Relaxed structures from a DFT study of Cu at the Σ9 (114)[1-10] symmetric tilt grain boundary in fcc Rh

They can include metastable forms and reference structures, such as a clean host or a free molecule. Learned potentials proposed many of the starting structures, and made any amorphous part.

A periodic cell (CuRh215), relaxed in r2SCAN with the first 32 atoms held:
216
Lattice="10.7498 0 0 5.3749 11.4019 0 0 0 24.5042" pbc="T T T"
Rh 3.359 2.843 0.064
Rh 6.047 2.843 0.064
Rh 8.734 2.843 0.064
Rh 11.422 2.843 0.064
Rh 6.047 10.683 0.658
Rh 8.734 10.683 0.658
Rh 11.422 10.683 0.658
Rh 14.109 10.683 0.658
Rh 3.359 6.33 1.08
Rh 6.047 6.33 1.08
Rh 8.734 6.33 1.08
Rh 11.422 6.33 1.08
Rh 2.016 1.375 1.727
Rh 4.703 1.375 1.727
Rh 7.39 1.375 1.727
Rh 10.078 1.375 1.727
Rh 3.359 7.076 22.777
Rh 6.047 7.076 22.777
Rh 8.734 7.076 22.777
Rh 11.422 7.076 22.777
Rh 2.016 0.629 23.424
Rh 4.703 0.629 23.424
Rh 7.39 0.629 23.424
Rh 10.078 0.629 23.424
Rh 4.703 4.982 23.847
Rh 7.39 4.982 23.847
Rh 10.078 4.982 23.847
Rh 12.766 4.982 23.847
Rh 4.703 8.544 24.44
Rh 7.39 8.544 24.44
Rh 10.078 8.544 24.44
Rh 12.766 8.544 24.44
Rh 2.015 4.12 2.228
Rh 4.702 4.119 2.227
Rh 7.39 4.119 2.228
Rh 10.077 4.121 2.228
Rh 6.046 8.622 2.24
Rh 8.734 8.623 2.24
Rh 11.421 8.623 2.241
Rh 14.108 8.622 2.24
Rh 6.048 11.059 3.199
Rh 8.735 11.059 3.199
Rh 11.422 11.06 3.2
Rh 14.11 11.059 3.199
Rh 4.704 6.618 3.375
Rh 7.39 6.618 3.375
Rh 10.079 6.618 3.375
Rh 12.766 6.618 3.376
Rh 3.359 2.262 3.847
Rh 6.047 2.261 3.849
Rh 8.735 2.262 3.847
Rh 11.422 2.264 3.846
Rh 4.703 9.16 4.445
Rh 7.391 9.16 4.444
Rh 10.079 9.162 4.445
Rh 12.766 9.162 4.445
Rh 3.359 4.721 4.654
Rh 6.047 4.721 4.653
Rh 8.734 4.72 4.653
Rh 11.422 4.721 4.655
Rh 2.016 0.372 5.33
Rh 4.702 0.373 5.333
Rh 7.393 0.373 5.333
Rh 10.079 0.372 5.33
Rh 6.048 7.221 5.631
Rh 8.736 7.218 5.629
Rh 11.422 7.22 5.63
Rh 14.109 7.218 5.629
Rh 2.015 2.845 6.131
Rh 4.703 2.846 6.13
Rh 7.392 2.846 6.13
Rh 10.08 2.845 6.131
Rh 6.048 9.867 6.63
Rh 8.734 9.868 6.629
Rh 11.422 9.872 6.63
Rh 14.11 9.868 6.629
Rh 4.703 5.315 6.928
Rh 7.392 5.314 6.928
Rh 10.079 5.315 6.929
Rh 12.765 5.315 6.929
Rh 0.673 0.968 7.603
Rh 3.361 0.967 7.601
Rh 6.048 0.971 7.604
Rh 8.735 0.967 7.601
Rh 4.699 7.923 7.816
Rh 7.397 7.923 7.816
Rh 10.081 7.929 7.815
Rh 12.765 7.929 7.815
Rh 3.354 3.42 8.421
Rh 6.048 3.428 8.413
Rh 8.742 3.42 8.421
Rh 11.423 3.423 8.431
Rh 7.391 10.471 8.88
Rh 10.079 10.476 8.883
Rh 12.766 10.476 8.883
Rh 15.454 10.471 8.88
Rh 3.357 6.029 9.06
Rh 6.048 6.034 9.056
Rh 8.738 6.029 9.06
Rh 11.422 6.026 9.061
Rh 2.018 1.563 10.021
Rh 4.704 1.574 10.033
Rh 7.395 1.574 10.033
Rh 10.08 1.561 10.021
Rh 6.049 8.476 10.019
Rh 8.737 8.474 10.019
Rh 11.424 8.471 10.018
Rh 14.11 8.473 10.019
Rh 4.699 4.32 10.525
Rh 7.398 4.321 10.525
Rh 10.087 4.31 10.554
Rh 12.759 4.309 10.554
Rh 6.048 10.777 11.176
Rh 8.731 10.773 11.175
Rh 11.423 10.768 11.179
Rh 14.115 10.773 11.176
Rh 3.36 6.411 11.595
Rh 6.048 6.412 11.593
Rh 8.736 6.411 11.595
Rh 11.423 6.408 11.59
Rh 3.384 2.862 12.199
Rh 6.048 2.864 12.192
Rh 8.711 2.862 12.199
Cu 11.423 2.855 12.17
Rh 4.702 8.548 12.322
Rh 7.393 8.547 12.322
Rh 10.079 8.551 12.322
Rh 12.765 8.551 12.322
Rh 2.003 0.748 12.894
Rh 4.701 0.723 12.907
Rh 7.394 0.723 12.907
Rh 10.091 0.748 12.893
Rh 4.704 5.082 13.34
Rh 7.393 5.082 13.34
Rh 10.083 5.089 13.339
Rh 12.764 5.089 13.339
Rh 6.048 10.043 13.961
Rh 8.731 10.042 13.97
Rh 11.422 10.032 13.974
Rh 14.114 10.041 13.97
Rh 2.006 2.79 14.48
Rh 4.699 2.785 14.495
Rh 7.397 2.785 14.495
Rh 10.091 2.79 14.48
Rh 6.049 7.282 14.48
Rh 8.734 7.297 14.494
Rh 11.424 7.28 14.477
Rh 14.113 7.297 14.494
Rh 4.702 0.346 15.446
Rh 7.394 0.346 15.446
Rh 2.015 0.352 15.438
Rh 10.081 0.352 15.438
Rh 3.358 4.788 15.626
Rh 6.048 4.784 15.628
Rh 8.739 4.788 15.626
Rh 11.423 4.784 15.624
Rh 4.706 9.141 16.086
Rh 7.391 9.141 16.086
Rh 10.078 9.142 16.087
Rh 12.769 9.142 16.087
Rh 3.358 2.242 16.693
Rh 6.048 2.242 16.694
Rh 8.738 2.243 16.693
Rh 11.423 2.247 16.691
Rh 4.704 6.683 16.905
Rh 7.389 6.683 16.906
Rh 10.078 6.684 16.905
Rh 12.766 6.684 16.905
Rh 6.047 11.029 17.572
Rh 8.732 11.029 17.574
Rh 11.422 11.027 17.575
Rh 14.113 11.028 17.574
Rh 2.017 4.183 17.88
Rh 4.704 4.183 17.879
Rh 7.392 4.183 17.879
Rh 10.079 4.183 17.88
Rh 6.047 8.557 18.374
Rh 8.735 8.557 18.375
Rh 11.422 8.557 18.376
Rh 14.11 8.557 18.375
Rh 2.014 1.526 18.877
Rh 4.698 1.53 18.869
Rh 7.396 1.53 18.869
Rh 10.08 1.526 18.877
Rh 3.361 6.085 19.177
Rh 6.048 6.085 19.179
Rh 8.735 6.085 19.177
Rh 11.423 6.085 19.178
Rh 7.391 10.429 19.849
Rh 10.079 10.431 19.848
Rh 12.767 10.431 19.848
Rh 15.455 10.429 19.85
Rh 3.359 3.467 20.061
Rh 6.047 3.464 20.061
Rh 8.735 3.467 20.061
Rh 11.422 3.466 20.061
Rh 4.703 7.972 20.66
Rh 7.39 7.972 20.66
Rh 10.077 7.973 20.659
Rh 12.765 7.973 20.66
Rh 0.672 0.921 21.131
Rh 3.361 0.922 21.129
Rh 6.047 0.922 21.126
Rh 8.733 0.922 21.128
Rh 4.703 5.362 21.307
Rh 7.39 5.362 21.307
Rh 10.078 5.364 21.307
Rh 12.765 5.364 21.307
Rh 2.016 2.924 22.265
Rh 4.703 2.924 22.264
Rh 7.39 2.924 22.264
Rh 10.078 2.924 22.265
Rh 6.046 9.824 22.281
Rh 8.733 9.824 22.278
Rh 11.421 9.826 22.279
Rh 14.109 9.824 22.277

A periodic cell (CuRh215), relaxed in r2SCAN with the first 32 atoms held:
216
Lattice="10.7498 0 0 5.3749 11.4019 0 0 0 24.5042" pbc="T T T"
Rh 3.359 2.843 0.064
Rh 6.047 2.843 0.064
Rh 8.734 2.843 0.064
Rh 11.422 2.843 0.064
Rh 6.047 10.683 0.658
Rh 8.734 10.683 0.658
Rh 11.422 10.683 0.658
Rh 14.109 10.683 0.658
Rh 3.359 6.33 1.08
Rh 6.047 6.33 1.08
Rh 8.734 6.33 1.08
Rh 11.422 6.33 1.08
Rh 2.016 1.375 1.727
Rh 4.703 1.375 1.727
Rh 7.39 1.375 1.727
Rh 10.078 1.375 1.727
Rh 3.359 7.076 22.777
Rh 6.047 7.076 22.777
Rh 8.734 7.076 22.777
Rh 11.422 7.076 22.777
Rh 2.016 0.629 23.424
Rh 4.703 0.629 23.424
Rh 7.39 0.629 23.424
Rh 10.078 0.629 23.424
Rh 4.703 4.982 23.847
Rh 7.39 4.982 23.847
Rh 10.078 4.982 23.847
Rh 12.766 4.982 23.847
Rh 4.703 8.544 24.44
Rh 7.39 8.544 24.44
Rh 10.078 8.544 24.44
Rh 12.766 8.544 24.44
Rh 2.015 4.122 2.225
Rh 4.703 4.123 2.226
Rh 7.39 4.123 2.227
Rh 10.077 4.122 2.224
Rh 6.046 8.626 2.244
Rh 8.732 8.626 2.242
Rh 11.421 8.625 2.24
Rh 14.11 8.626 2.242
Rh 6.048 11.063 3.2
Rh 8.735 11.064 3.2
Rh 11.423 11.064 3.199
Rh 14.111 11.064 3.2
Rh 4.704 6.624 3.375
Rh 7.391 6.624 3.375
Rh 10.08 6.622 3.374
Rh 12.765 6.622 3.375
Rh 3.36 2.268 3.845
Rh 6.048 2.269 3.845
Rh 8.735 2.268 3.844
Rh 11.422 2.268 3.844
Rh 10.079 9.167 4.444
Rh 12.766 9.167 4.444
Rh 4.7 9.171 4.452
Rh 7.395 9.171 4.452
Rh 3.36 4.726 4.651
Rh 6.048 4.727 4.652
Rh 8.735 4.726 4.651
Rh 11.422 4.727 4.655
Rh 2.016 0.382 5.334
Rh 4.705 0.381 5.33
Rh 7.392 0.38 5.33
Rh 10.08 0.382 5.334
Rh 6.048 7.228 5.628
Rh 8.737 7.225 5.626
Rh 11.423 7.229 5.63
Rh 14.109 7.225 5.627
Rh 2.015 2.852 6.126
Rh 4.704 2.851 6.128
Rh 7.392 2.851 6.128
Rh 10.081 2.852 6.126
Rh 6.048 9.88 6.632
Rh 8.737 9.881 6.631
Rh 11.423 9.882 6.632
Rh 14.109 9.882 6.631
Rh 4.705 5.325 6.924
Rh 7.391 5.325 6.924
Rh 10.078 5.323 6.926
Rh 12.769 5.323 6.926
Rh 0.674 0.981 7.613
Rh 3.362 0.98 7.609
Rh 6.049 0.972 7.613
Rh 8.735 0.98 7.609
Rh 4.704 7.94 7.812
Rh 7.394 7.94 7.812
Rh 10.083 7.942 7.814
Rh 12.764 7.942 7.814
Rh 3.359 3.439 8.407
Rh 6.049 3.441 8.406
Rh 8.738 3.44 8.407
Rh 11.424 3.455 8.411
Rh 7.399 10.484 8.886
Rh 10.081 10.482 8.893
Rh 12.766 10.482 8.892
Rh 15.448 10.484 8.886
Rh 3.361 6.041 9.053
Rh 6.048 6.043 9.055
Rh 8.736 6.041 9.054
Rh 11.423 6.044 9.061
Rh 2.022 1.575 10.033
Rh 4.704 1.606 10.006
Rh 7.394 1.605 10.005
Rh 10.076 1.574 10.035
Rh 6.049 8.479 10.017
Rh 8.744 8.479 10.014
Rh 11.424 8.486 10.025
Rh 14.105 8.478 10.014
Rh 4.707 4.33 10.528
Rh 7.391 4.33 10.528
Rh 10.077 4.323 10.531
Rh 12.771 4.323 10.531
Cu 11.424 10.81 11.134
Rh 6.049 10.778 11.172
Rh 8.744 10.752 11.185
Rh 14.104 10.752 11.185
Rh 3.359 6.415 11.594
Rh 6.049 6.417 11.597
Rh 8.739 6.415 11.594
Rh 11.423 6.427 11.602
Rh 3.366 2.845 12.184
Rh 6.048 2.839 12.18
Rh 8.73 2.845 12.184
Rh 11.423 2.852 12.186
Rh 4.705 8.548 12.32
Rh 7.392 8.548 12.32
Rh 10.08 8.557 12.315
Rh 12.766 8.556 12.315
Rh 2.02 0.717 12.91
Rh 4.723 0.699 12.89
Rh 7.374 0.699 12.889
Rh 10.076 0.717 12.91
Rh 4.703 5.066 13.329
Rh 7.395 5.066 13.329
Rh 10.081 5.069 13.333
Rh 12.766 5.069 13.333
Rh 6.048 10.026 13.974
Rh 8.735 10.032 13.971
Rh 11.423 10.012 13.972
Rh 14.111 10.032 13.97
Rh 2.018 2.775 14.488
Rh 4.705 2.772 14.486
Rh 7.392 2.772 14.486
Rh 10.079 2.775 14.488
Rh 6.05 7.275 14.47
Rh 8.737 7.279 14.487
Rh 11.425 7.277 14.47
Rh 14.112 7.279 14.489
Rh 2.017 0.337 15.447
Rh 4.709 0.337 15.44
Rh 7.388 0.337 15.44
Rh 10.079 0.337 15.447
Rh 3.359 4.778 15.624
Rh 6.049 4.767 15.622
Rh 8.738 4.778 15.624
Rh 11.424 4.777 15.626
Rh 4.705 9.133 16.092
Rh 7.394 9.133 16.092
Rh 10.079 9.133 16.096
Rh 12.769 9.133 16.096
Rh 3.362 2.233 16.691
Rh 6.048 2.231 16.693
Rh 8.734 2.233 16.692
Rh 11.423 2.233 16.693
Rh 4.706 6.672 16.896
Rh 7.389 6.672 16.896
Rh 10.078 6.674 16.903
Rh 12.767 6.674 16.903
Rh 6.047 11.021 17.576
Rh 8.735 11.022 17.576
Rh 11.422 11.022 17.575
Rh 14.11 11.022 17.575
Rh 2.018 4.174 17.877
Rh 4.705 4.175 17.876
Rh 7.392 4.175 17.876
Rh 10.079 4.174 17.877
Rh 6.048 8.549 18.376
Rh 11.423 8.549 18.376
Rh 8.736 8.551 18.376
Rh 14.11 8.551 18.377
Rh 2.016 1.522 18.876
Rh 4.704 1.521 18.877
Rh 7.391 1.521 18.877
Rh 10.078 1.522 18.876
Rh 3.362 6.078 19.175
Rh 6.048 6.078 19.174
Rh 8.734 6.078 19.175
Rh 11.423 6.077 19.176
Rh 7.392 10.425 19.851
Rh 10.08 10.425 19.851
Rh 12.767 10.425 19.851
Rh 15.454 10.425 19.851
Rh 3.36 3.463 20.06
Rh 6.047 3.463 20.06
Rh 8.735 3.463 20.06
Rh 11.422 3.463 20.06
Rh 4.703 7.967 20.659
Rh 7.39 7.967 20.658
Rh 10.078 7.966 20.659
Rh 12.765 7.966 20.659
Rh 0.672 0.919 21.13
Rh 3.36 0.918 21.13
Rh 6.047 0.918 21.13
Rh 8.734 0.918 21.13
Rh 4.703 5.36 21.306
Rh 7.391 5.36 21.306
Rh 10.078 5.36 21.307
Rh 12.766 5.36 21.307
Rh 2.016 2.922 22.264
Rh 4.703 2.923 22.264
Rh 7.391 2.922 22.264
Rh 10.078 2.922 22.264
Rh 6.046 9.822 22.277
Rh 8.733 9.821 22.28
Rh 11.421 9.821 22.282
Rh 14.109 9.822 22.28

A periodic cell (CuRh215), relaxed in r2SCAN with the first 32 atoms held:
216
Lattice="10.7498 0 0 5.3749 11.4019 0 0 0 24.5042" pbc="T T T"
Rh 3.359 2.843 0.064
Rh 6.047 2.843 0.064
Rh 8.734 2.843 0.064
Rh 11.422 2.843 0.064
Rh 6.047 10.683 0.658
Rh 8.734 10.683 0.658
Rh 11.422 10.683 0.658
Rh 14.109 10.683 0.658
Rh 3.359 6.33 1.08
Rh 6.047 6.33 1.08
Rh 8.734 6.33 1.08
Rh 11.422 6.33 1.08
Rh 2.016 1.375 1.727
Rh 4.703 1.375 1.727
Rh 7.39 1.375 1.727
Rh 10.078 1.375 1.727
Rh 3.359 7.076 22.777
Rh 6.047 7.076 22.777
Rh 8.734 7.076 22.777
Rh 11.422 7.076 22.777
Rh 2.016 0.629 23.424
Rh 4.703 0.629 23.424
Rh 7.39 0.629 23.424
Rh 10.078 0.629 23.424
Rh 4.703 4.982 23.847
Rh 7.39 4.982 23.847
Rh 10.078 4.982 23.847
Rh 12.766 4.982 23.847
Rh 4.703 8.544 24.44
Rh 7.39 8.544 24.44
Rh 10.078 8.544 24.44
Rh 12.766 8.544 24.44
Rh 2.015 4.122 2.225
Rh 4.702 4.122 2.225
Rh 7.39 4.123 2.222
Rh 10.077 4.122 2.226
Rh 6.045 8.624 2.24
Rh 8.733 8.624 2.24
Rh 11.421 8.626 2.241
Rh 14.108 8.625 2.241
Rh 6.047 11.061 3.198
Rh 8.735 11.06 3.198
Rh 11.421 11.064 3.202
Rh 14.11 11.064 3.202
Rh 4.702 6.622 3.373
Rh 7.39 6.622 3.374
Rh 10.078 6.622 3.373
Rh 12.765 6.622 3.374
Rh 3.359 2.266 3.844
Rh 6.048 2.269 3.841
Rh 8.733 2.269 3.841
Rh 11.422 2.266 3.844
Rh 4.704 9.164 4.444
Rh 7.39 9.163 4.447
Rh 10.076 9.164 4.444
Rh 12.765 9.166 4.447
Rh 6.047 4.725 4.648
Rh 8.732 4.725 4.648
Rh 3.358 4.724 4.652
Rh 11.421 4.725 4.652
Rh 2.016 0.375 5.327
Rh 4.707 0.377 5.327
Rh 7.391 0.377 5.329
Rh 10.075 0.377 5.327
Rh 6.044 7.219 5.628
Rh 8.738 7.219 5.628
Rh 11.422 7.225 5.627
Rh 14.108 7.225 5.628
Rh 2.015 2.847 6.133
Rh 4.706 2.851 6.122
Rh 7.39 2.851 6.129
Rh 10.075 2.852 6.122
Rh 6.047 9.878 6.629
Rh 8.733 9.878 6.629
Rh 11.42 9.878 6.632
Rh 14.11 9.878 6.632
Rh 4.703 5.323 6.924
Rh 7.39 5.325 6.926
Rh 10.078 5.322 6.924
Rh 12.765 5.321 6.927
Rh 0.673 0.977 7.594
Rh 3.359 0.978 7.594
Rh 6.045 0.977 7.6
Rh 8.737 0.977 7.6
Rh 4.705 7.938 7.812
Rh 7.391 7.934 7.812
Rh 10.076 7.938 7.813
Rh 12.765 7.934 7.812
Rh 3.357 3.429 8.403
Rh 6.042 3.431 8.406
Rh 8.738 3.431 8.406
Rh 11.423 3.43 8.403
Rh 7.391 10.492 8.882
Rh 10.07 10.491 8.885
Rh 12.765 10.486 8.883
Rh 15.46 10.491 8.885
Rh 3.358 6.039 9.056
Rh 6.045 6.035 9.053
Rh 8.735 6.035 9.053
Rh 11.423 6.039 9.056
Cu 2.016 1.569 10.038
Rh 7.391 1.578 10.025
Rh 6.05 8.478 10.016
Rh 8.733 8.478 10.016
Rh 11.421 8.48 10.013
Rh 14.111 8.48 10.013
Rh 4.686 1.575 10.051
Rh 10.097 1.575 10.051
Rh 4.697 4.314 10.521
Rh 7.391 4.317 10.522
Rh 10.084 4.314 10.521
Rh 12.766 4.307 10.523
Rh 6.049 10.761 11.185
Rh 8.732 10.76 11.186
Rh 11.42 10.766 11.179
Rh 14.111 10.766 11.179
Rh 3.359 6.414 11.592
Rh 6.047 6.411 11.588
Rh 8.733 6.411 11.588
Rh 11.421 6.414 11.592
Rh 3.357 2.86 12.197
Rh 6.043 2.863 12.194
Rh 8.736 2.862 12.194
Rh 11.422 2.86 12.196
Rh 4.699 8.544 12.322
Rh 7.39 8.542 12.323
Rh 10.081 8.544 12.322
Rh 12.764 8.552 12.318
Rh 2.015 0.719 12.899
Rh 4.701 0.722 12.908
Rh 7.39 0.724 12.904
Rh 10.079 0.722 12.908
Rh 4.705 5.082 13.338
Rh 7.391 5.076 13.335
Rh 10.076 5.082 13.338
Rh 12.765 5.071 13.33
Rh 6.046 10.026 13.974
Rh 8.734 10.026 13.974
Rh 11.421 10.031 13.974
Rh 14.108 10.031 13.974
Rh 2.016 2.779 14.49
Rh 4.703 2.781 14.495
Rh 7.391 2.781 14.493
Rh 10.078 2.781 14.495
Rh 6.047 7.278 14.483
Rh 8.735 7.278 14.483
Rh 11.422 7.285 14.481
Rh 14.11 7.285 14.48
Rh 2.016 0.338 15.447
Rh 4.703 0.342 15.448
Rh 7.39 0.342 15.446
Rh 10.078 0.342 15.448
Rh 3.358 4.783 15.628
Rh 6.047 4.783 15.629
Rh 8.734 4.782 15.629
Rh 11.423 4.783 15.628
Rh 4.703 9.137 16.095
Rh 7.391 9.136 16.093
Rh 10.079 9.137 16.095
Rh 12.766 9.138 16.094
Rh 3.358 2.237 16.697
Rh 6.046 2.238 16.694
Rh 8.735 2.238 16.694
Rh 11.422 2.237 16.697
Rh 4.702 6.678 16.904
Rh 7.39 6.679 16.905
Rh 10.077 6.678 16.904
Rh 12.764 6.679 16.902
Rh 6.046 11.025 17.577
Rh 8.733 11.025 17.577
Rh 11.421 11.025 17.579
Rh 14.108 11.025 17.578
Rh 2.016 4.179 17.879
Rh 4.703 4.179 17.88
Rh 7.391 4.177 17.881
Rh 10.078 4.179 17.879
Rh 6.046 8.553 18.378
Rh 8.734 8.553 18.378
Rh 11.422 8.553 18.378
Rh 14.109 8.553 18.378
Rh 2.015 1.524 18.879
Rh 4.703 1.523 18.879
Rh 7.39 1.524 18.878
Rh 10.077 1.523 18.879
Rh 3.36 6.081 19.178
Rh 6.047 6.081 19.178
Rh 8.734 6.081 19.178
Rh 11.421 6.081 19.178
Rh 7.391 10.427 19.852
Rh 10.078 10.427 19.853
Rh 12.766 10.427 19.853
Rh 15.454 10.427 19.853
Rh 3.359 3.465 20.061
Rh 6.046 3.464 20.061
Rh 8.734 3.465 20.062
Rh 11.421 3.465 20.061
Rh 4.702 7.969 20.66
Rh 7.389 7.969 20.66
Rh 10.077 7.969 20.66
Rh 12.764 7.969 20.66
Rh 0.672 0.92 21.131
Rh 3.358 0.92 21.131
Rh 6.046 0.92 21.131
Rh 8.734 0.92 21.131
Rh 4.702 5.361 21.308
Rh 7.39 5.361 21.307
Rh 10.078 5.361 21.308
Rh 12.765 5.361 21.308
Rh 2.015 2.923 22.265
Rh 4.702 2.924 22.265
Rh 7.39 2.923 22.265
Rh 10.077 2.924 22.265
Rh 6.046 9.822 22.28
Rh 8.733 9.822 22.28
Rh 11.421 9.822 22.28
Rh 14.108 9.822 22.28

A slab (CuRh215, net moment 4.7 μB), relaxed in r2SCAN with the first 32 atoms held:
216
Lattice="10.7498 0 0 5.3749 11.4019 0 0 0 37.09" pbc="T T F"
Rh 3.36 7.096 17.914
Rh 6.048 7.096 17.914
Rh 8.735 7.096 17.914
Rh 11.423 7.096 17.914
Rh 2.017 0.627 18.522
Rh 4.704 0.627 18.522
Rh 7.391 0.627 18.522
Rh 10.079 0.627 18.522
Rh 4.704 5.004 19.015
Rh 7.391 5.004 19.015
Rh 10.079 5.004 19.015
Rh 12.767 5.004 19.015
Rh 4.704 8.548 19.587
Rh 7.391 8.548 19.587
Rh 10.079 8.548 19.587
Rh 12.767 8.548 19.587
Rh 3.36 2.859 19.709
Rh 6.048 2.859 19.709
Rh 8.735 2.859 19.709
Rh 11.423 2.859 19.709
Rh 6.048 10.693 20.263
Rh 8.735 10.693 20.263
Rh 11.423 10.693 20.263
Rh 14.11 10.693 20.263
Rh 3.36 6.315 20.772
Rh 6.048 6.315 20.772
Rh 8.735 6.315 20.772
Rh 11.423 6.315 20.772
Rh 2.017 1.376 21.355
Rh 4.704 1.376 21.355
Rh 7.391 1.376 21.355
Rh 10.079 1.376 21.355
Rh 3.383 5.963 6.497
Rh 6.048 5.961 6.505
Rh 8.714 5.963 6.497
Cu 11.423 5.964 6.531
Rh 3.359 3.249 7.39
Rh 6.048 3.242 7.387
Rh 8.737 3.249 7.39
Rh 11.423 3.22 7.394
Rh 4.698 7.895 7.699
Rh 7.398 7.895 7.699
Rh 10.075 7.904 7.707
Rh 12.771 7.905 7.707
Rh 2.023 0.872 7.96
Rh 4.706 0.885 7.96
Rh 7.392 0.884 7.96
Rh 10.074 0.872 7.96
Rh 4.697 5.331 8.581
Rh 7.399 5.33 8.581
Rh 10.085 5.322 8.574
Rh 12.761 5.322 8.574
Rh 6.048 9.926 8.887
Rh 8.735 9.93 8.895
Rh 11.423 9.923 8.879
Rh 14.112 9.93 8.895
Rh 2.017 2.852 9.569
Rh 4.706 2.855 9.577
Rh 7.391 2.854 9.577
Rh 10.08 2.852 9.57
Rh 6.048 7.319 9.896
Rh 8.74 7.315 9.896
Rh 11.423 7.312 9.883
Rh 14.107 7.315 9.896
Rh 2.018 0.305 10.418
Rh 4.705 0.312 10.422
Rh 7.391 0.312 10.422
Rh 10.077 0.305 10.418
Rh 3.361 4.774 10.814
Rh 6.048 4.78 10.807
Rh 8.735 4.774 10.814
Rh 11.423 4.775 10.805
Rh 4.705 9.209 11.22
Rh 7.393 9.209 11.22
Rh 10.08 9.211 11.217
Rh 12.767 9.211 11.217
Rh 3.359 2.221 11.753
Rh 6.048 2.224 11.755
Rh 8.738 2.221 11.754
Rh 11.423 2.225 11.751
Rh 4.703 6.694 12.118
Rh 7.394 6.694 12.118
Rh 10.082 6.69 12.118
Rh 12.764 6.69 12.118
Rh 6.048 11.082 12.634
Rh 8.736 11.08 12.636
Rh 11.423 11.08 12.635
Rh 14.11 11.08 12.637
Rh 2.015 4.149 13.04
Rh 10.081 4.149 13.04
Rh 4.7 4.152 13.033
Rh 7.396 4.152 13.033
Rh 6.048 8.591 13.505
Rh 8.737 8.592 13.503
Rh 11.423 8.593 13.504
Rh 14.11 8.591 13.503
Rh 2.017 1.557 13.976
Rh 4.704 1.559 13.976
Rh 7.392 1.559 13.976
Rh 10.079 1.557 13.976
Rh 6.048 6.079 14.35
Rh 3.36 6.081 14.351
Rh 8.735 6.081 14.351
Rh 11.422 6.081 14.351
Rh 7.392 10.46 14.946
Rh 10.08 10.461 14.945
Rh 12.767 10.46 14.945
Rh 15.455 10.46 14.946
Rh 3.362 3.477 15.216
Rh 6.048 3.478 15.214
Rh 8.735 3.477 15.216
Rh 11.423 3.476 15.216
Rh 4.704 7.988 15.783
Rh 7.391 7.988 15.783
Rh 10.079 7.989 15.783
Rh 12.766 7.989 15.783
Rh 0.673 0.944 16.234
Rh 3.361 0.944 16.234
Rh 6.048 0.945 16.234
Rh 8.735 0.944 16.235
Rh 4.704 5.369 16.477
Rh 7.391 5.369 16.477
Rh 10.079 5.369 16.478
Rh 12.766 5.369 16.478
Rh 2.017 2.935 17.415
Rh 4.704 2.935 17.415
Rh 7.392 2.935 17.415
Rh 10.079 2.935 17.415
Rh 6.047 9.838 17.383
Rh 8.735 9.837 17.384
Rh 11.422 9.838 17.381
Rh 14.11 9.837 17.384
Rh 2.016 4.139 21.917
Rh 4.703 4.139 21.918
Rh 7.391 4.139 21.918
Rh 10.078 4.139 21.917
Rh 6.048 8.629 21.876
Rh 8.735 8.629 21.876
Rh 11.423 8.628 21.876
Rh 14.11 8.629 21.876
Rh 6.047 11.061 22.809
Rh 8.735 11.062 22.809
Rh 11.422 11.061 22.809
Rh 14.109 11.062 22.809
Rh 4.704 6.648 23.067
Rh 7.391 6.648 23.067
Rh 10.079 6.648 23.067
Rh 12.766 6.648 23.067
Rh 3.36 2.279 23.473
Rh 6.048 2.279 23.473
Rh 8.735 2.279 23.473
Rh 11.422 2.279 23.474
Rh 4.704 9.17 24.077
Rh 7.391 9.17 24.077
Rh 10.079 9.17 24.077
Rh 12.766 9.17 24.077
Rh 3.361 4.753 24.35
Rh 6.048 4.753 24.35
Rh 8.736 4.753 24.35
Rh 11.423 4.753 24.35
Rh 2.016 0.363 24.935
Rh 4.704 0.363 24.935
Rh 7.391 0.363 24.935
Rh 10.079 0.363 24.935
Rh 6.048 7.27 25.341
Rh 8.735 7.27 25.341
Rh 11.422 7.27 25.34
Rh 14.11 7.27 25.341
Rh 2.016 2.875 25.753
Rh 4.704 2.875 25.753
Rh 7.391 2.875 25.753
Rh 10.079 2.875 25.753
Rh 6.047 9.843 26.273
Rh 8.735 9.843 26.273
Rh 11.422 9.843 26.273
Rh 14.11 9.843 26.273
Rh 4.704 5.375 26.63
Rh 7.391 5.375 26.63
Rh 10.078 5.375 26.63
Rh 12.766 5.375 26.63
Rh 0.673 0.959 27.148
Rh 3.36 0.959 27.148
Rh 6.048 0.959 27.148
Rh 8.735 0.959 27.148
Rh 4.703 7.888 27.569
Rh 7.39 7.888 27.569
Rh 10.078 7.888 27.569
Rh 12.765 7.888 27.569
Rh 3.36 3.464 27.984
Rh 6.047 3.464 27.984
Rh 8.735 3.464 27.984
Rh 11.422 3.464 27.984
Rh 7.392 10.46 28.474
Rh 10.079 10.46 28.474
Rh 12.767 10.46 28.474
Rh 15.454 10.46 28.474
Rh 3.36 6.038 28.925
Rh 6.048 6.038 28.925
Rh 8.735 6.038 28.925
Rh 11.423 6.038 28.925
Rh 2.017 1.624 29.427
Rh 4.705 1.624 29.427
Rh 7.392 1.624 29.427
Rh 10.079 1.624 29.427
Rh 6.048 8.568 29.725
Rh 8.736 8.569 29.725
Rh 11.423 8.569 29.725
Rh 14.11 8.568 29.725
Rh 2.017 4.142 30.102
Rh 4.704 4.142 30.102
Rh 7.392 4.142 30.102
Rh 10.079 4.142 30.102
Rh 6.048 11.108 30.59
Rh 8.735 11.108 30.59
Rh 11.423 11.108 30.59
Rh 14.11 11.108 30.59
